Zn2HfSe4 (I-42m)

This crystal was built from Zn2SnSe4 (I-42m; itself a constructed crystal) by replacing Sn by Hf.

Method
VASP relaxed the cell in PBEsol, with PBE PAW potentials (Zn, Se, Hf_pv), a 450 eV cutoff, Gaussian smearing of 0.1 eV. That geometry also served for G0W0@HSE06 (VASP). A copy was also relaxed with the machine-learned potential SevenNet-0.

Computing times, on virtual CPUs of a shared Intel Xeon server
Method | k-points | One run
PBEsol (VASP) | 8×8×8 | 2.3 min on 1 CPU
MS1 (VASP) | 8×8×8 | 3.1 min on 8 CPUs
HSE06 (VASP) | 5×5×5 | 26 min on 16 CPUs
G0W0@HSE06 (VASP) | 2×2×2 | 8 min on 16 CPUs
evGW0@PBEsol (VASP) | 2×2×2 | 5.6 min on 8 CPUs
SevenNet-0 | n/a | under 1 s on 1 CPU
One run is the wall time to compute the 7-atom cell from scratch, at fixed geometry with those k-points, plus any analysis of its bands, orbitals and charges, which differs between methods.

The G0W0@HSE06 gap is rough, as its basis and k-mesh aren't fully converged.

Structure
data_Zn2HfSe4
_symmetry_space_group_name_H-M 'I-42m'
_symmetry_Int_Tables_number 121
_cell_length_a 5.611
_cell_length_b 5.611
_cell_length_c 11.211
_cell_angle_alpha 90
_cell_angle_beta 90
_cell_angle_gamma 90
loop_
_atom_site_label
_atom_site_fract_x
_atom_site_fract_y
_atom_site_fract_z
Zn1 0 0.5 0.25
Se1 0.2664 0.2664 0.1213
Hf1 0 0 0

Hf has 4 Se at 2.51 Å; Zn has 4 Se at 2.46 Å.

Properties
Property | Method and value
Band gap (eV) | PBEsol gives 1.39, G0W0@HSE06 gives 2.85
Formation energy (eV/atom) | PBEsol gives −0.741, SevenNet-0 gives −0.821
Volume per atom (Å³) | PBEsol gives 25.22, SevenNet-0 gives 27.12
Bulk modulus (GPa) | PBEsol gives 34, SevenNet-0 gives 28

In PBEsol the gap is indirect; the valence edge is mainly Se p; the conduction edge is mainly Hf d and Zn s. The self-consistent evGW0@PBEsol in the program VASP gives a band gap of 2.64 eV.

Stability
At 0 K, PBEsol finds no imaginary vibration at the zone centre.